Relaxed surfaces of ZrLu2O5 (P-1)

Miller indices refer to the conventional cell with roughly a = 6.3 Å, b = 8.2 Å, c = 9.0 Å, alpha = 111.4°, beta = 90.0°, gamma = 105.0°. A slab's termination, or an adsorbate's site, needn't be the most stable one. Unless it was free, the lattice is the bulk crystal's, which may come from another functional.

A (01-3) slab (32 Lu, 80 O and 16 Zr atoms), relaxed in r2SCAN:
128
Lattice="6.358 0 0 -0.3581 21.9429 0 0 0 26.0834" pbc="T T F"
O 3.59 20.981 7.627
O 3.518 10.043 7.694
O 0.771 0.912 7.77
O 0.299 12.111 7.837
O 3.5 3.017 7.894
O 0.108 15.406 8.047
O 0.138 19.475 8.005
O 3.457 6.3 8.107
O 3.747 13.714 8.075
Lu 4.784 1.036 8.276
O 0.902 4.514 8.263
Lu 1.442 10.335 8.42
Lu 1.549 13.77 8.466
Zr 1.649 2.492 8.643
Lu 4.936 4.607 8.573
Lu 4.611 11.693 8.567
Lu 1.558 21.051 8.589
Zr 4.559 15.493 8.71
Lu 0.95 17.533 8.707
Lu 4.332 8.281 8.767
Zr 4.623 19.655 8.803
Zr 1.61 6.301 8.881
O 6.009 6.801 8.955
O 2.535 15.97 9.069
O 5.081 17.492 9.055
O 5.763 2.646 9.312
O 2.638 19.103 9.256
O 2.135 8.416 9.432
O 5.793 9.908 9.386
O 2.917 0.888 9.475
O 2.416 11.718 9.559
O 5.143 21.47 9.7
O 1.282 13.787 10.578
O 1.67 2.843 10.687
O 4.576 4.81 10.701
O 4.779 15.301 10.689
O 4.643 12.125 10.821
O 0.959 17.578 10.844
O 1.766 6.202 10.909
O 1.157 20.856 10.94
O 4.391 7.96 10.972
O 4.895 19.175 11.085
Lu 2.245 15.654 11.255
Lu 5.789 2.915 11.391
Lu 5.887 6.437 11.458
Zr 2.458 8.316 11.541
Zr 2.552 12.198 11.509
Lu 2.579 19.26 11.466
Lu 2.494 0.895 11.645
Lu 5.416 10.151 11.553
Zr 5.454 17.136 11.58
Zr 5.572 21.079 11.64
Lu 2.657 4.341 11.774
Lu 5.81 13.632 11.806
O 3.135 10.173 11.954
O 0.47 8.479 12.085
O 3.593 21.267 12.147
O 3.367 17.232 12.183
O 0.227 1.077 12.276
O 0.673 11.738 12.253
O 3.86 2.578 12.408
O 0.431 4.412 12.513
O 3.202 13.974 12.5
O 0.418 15.532 12.495
O 5.582 6.411 13.589
O 2.798 7.969 13.584
O 5.569 17.531 13.57
O 2.14 19.365 13.675
O 5.327 10.205 13.831
O 5.772 20.865 13.807
O 2.407 0.676 13.937
O 2.633 4.711 13.901
O 5.53 13.464 13.998
O 2.865 11.77 14.129
Lu 0.19 8.311 14.277
Lu 3.343 17.602 14.31
Zr 0.428 0.863 14.444
Lu 3.506 21.048 14.439
Zr 0.545 4.807 14.503
Lu 0.584 11.792 14.53
Zr 3.542 13.627 14.542
Lu 3.421 2.683 14.618
Zr 3.448 9.744 14.575
Lu 0.112 15.506 14.625
Lu 0.211 19.028 14.692
Lu 3.755 6.289 14.828
O 1.105 2.768 14.998
O 4.843 1.087 15.143
O 1.608 13.983 15.111
O 5.041 4.365 15.239
O 4.234 15.741 15.175
O 1.357 9.818 15.262
O 1.221 6.642 15.394
O 1.424 17.133 15.382
O 4.33 19.1 15.396
O 4.718 8.155 15.505
O 0.857 0.473 16.384
O 3.584 10.225 16.524
O 3.082 21.055 16.609
O 0.207 12.035 16.698
O 3.864 13.527 16.652
O 3.362 2.84 16.827
O 0.237 19.296 16.771
O 0.919 4.451 17.028
O 3.465 5.973 17.015
O -0.009 15.142 17.128
Zr 4.39 15.641 17.203
Zr 1.377 2.288 17.28
Lu 1.668 13.662 17.316
Lu 5.05 4.41 17.377
Zr 1.441 6.45 17.374
Zr 4.351 19.451 17.44
Lu 4.442 0.891 17.495
Lu 1.389 10.25 17.516
Lu 1.063 17.336 17.51
Lu 4.45 8.173 17.617
Lu 4.558 11.608 17.663
O 5.098 17.429 17.821
Lu 1.216 20.906 17.807
O 5.892 6.537 18.036
O 2.253 8.229 18.008
O 2.543 15.643 17.977
O 5.862 2.468 18.079
O 5.701 9.832 18.246
O 2.5 18.926 18.19
O 5.229 21.031 18.313
O 2.481 11.9 18.389
O 2.41 0.962 18.456

A (2-10) slab (32 Lu, 80 O and 16 Zr atoms), relaxed in r2SCAN with the first 56 atoms held:
128
Lattice="8.9201 0 0 -2.7421 14.8156 0 0 0 29.1506" pbc="T T F"
O 2.449 2.57 11.894
O 5.511 11.859 11.985
O 6.609 6.351 12.116
O 8.005 0.256 12.35
Lu 1.369 0.515 12.424
Zr 4.537 6.053 12.4
O 0.996 11.481 12.39
Lu -1.225 11.593 12.36
O 2.339 5.88 12.629
O 3.539 0.434 12.748
O 6.931 9.498 12.797
Lu 4.802 9.875 12.859
Lu 1.436 3.928 13.154
O -0.693 4.304 13.215
O 2.699 13.369 13.264
O 3.9 7.923 13.383
O 5.242 2.322 13.622
Zr 1.701 7.749 13.613
Lu 4.869 13.288 13.588
Lu 7.464 2.21 13.652
O -1.767 13.547 13.662
O -0.371 7.452 13.897
O 0.728 1.943 14.028
O 3.789 11.233 14.119
O 5.118 5.518 14.315
Zr 1.796 11.629 14.28
O 1.376 9.547 14.533
Lu 4.783 0.22 14.556
Lu 7.317 5.668 14.594
O -0.939 11.157 14.618
O 6.982 0.37 14.836
Zr -1.359 9.075 14.87
O 5.569 9.471 15.032
O 2.452 3.945 15.123
O 0.808 13.252 15.254
O 6.858 3.567 15.528
Lu 4.636 3.678 15.499
O 2.204 7.157 15.489
Zr -1.264 12.955 15.538
Lu 4.488 7.416 15.562
O 5.458 12.781 15.767
O 3.872 1.584 15.936
O 6.658 7.335 15.886
Lu 1.743 1.96 15.997
Lu 4.555 10.83 16.292
O -0.36 5.455 16.402
O 2.427 11.206 16.353
O 0.841 0.009 16.522
Lu 1.811 5.374 16.727
O 4.094 5.633 16.8
Lu 1.663 9.112 16.79
O -0.559 9.223 16.761
Zr 4.82 14.651 16.751
O 2.748 14.353 17.035
O 3.847 8.845 17.166
O 0.73 3.318 17.257
O -1.189 8.722 7.528
O 5.054 6.671 8.078
O -1.46 12.216 8.343
Lu 7.102 6.874 8.439
O 5.138 10.393 8.604
Zr -1.774 10.098 8.704
O 2.389 4.896 9.028
O 2.112 8.383 9.229
Lu 4.255 8.373 9.182
O 6.711 4.737 9.276
Lu 4.523 4.901 9.291
Zr -1.758 13.802 9.344
O 3.961 2.636 9.683
O 5.229 13.728 9.663
Lu 1.867 3.017 9.829
O 6.432 8.381 9.836
O 0.63 1.077 9.885
O 2.347 12.109 10.033
O -0.443 6.516 10.135
Lu 4.377 11.705 10.07
Lu 1.723 6.501 10.31
O -0.649 10.279 10.446
Lu 1.59 10.037 10.512
Zr 7.413 0.798 10.572
O 3.985 6.681 10.55
O 5.47 0.413 10.77
O 0.591 4.243 10.982
O 3.752 9.842 10.995
O -0.751 13.513 11.019
Zr 7.569 4.747 11.078
O 7.043 2.596 11.352
O 4.861 4.278 11.532
Lu -1.092 8.112 11.481
Lu 1.537 13.476 11.466
Zr 4.5 2.184 11.632
O 1.093 8.316 11.753
O -0.656 12.389 17.397
Zr 7.599 3.705 17.519
O 7.239 1.611 17.619
Lu -1.1 7.228 17.685
Lu 1.53 12.592 17.67
O 5.057 3.292 17.799
Zr 4.53 1.141 18.073
O 1.188 7.191 18.132
O 2.588 1.645 18.169
O 5.606 10.862 18.156
O 6.629 5.475 18.381
Zr 4.687 5.091 18.578
Lu -1.152 10.667 18.638
O 5.373 14.023 18.601
O 1.087 10.425 18.705
Lu -1.286 14.203 18.841
O 0.88 14.188 19.015
O 7.011 8.596 19.118
Lu 4.981 8.999 19.08
Lu 1.313 2.872 19.322
O 2.55 4.811 19.266
O 2.926 12.323 19.314
O 8.138 3.253 19.467
O 4.128 6.976 19.487
Zr 2.195 6.902 19.806
Lu 7.577 0.987 19.86
O 5.389 1.152 19.875
O -1.674 12.321 19.921
Lu 5.102 12.331 19.969
O 0.791 0.993 20.123
Zr 2.212 10.606 20.447
O 4.22 10.311 20.546
Lu 2.256 13.83 20.712
O 1.897 8.488 20.808
O 4.303 14.033 21.072
O 1.627 11.982 21.623
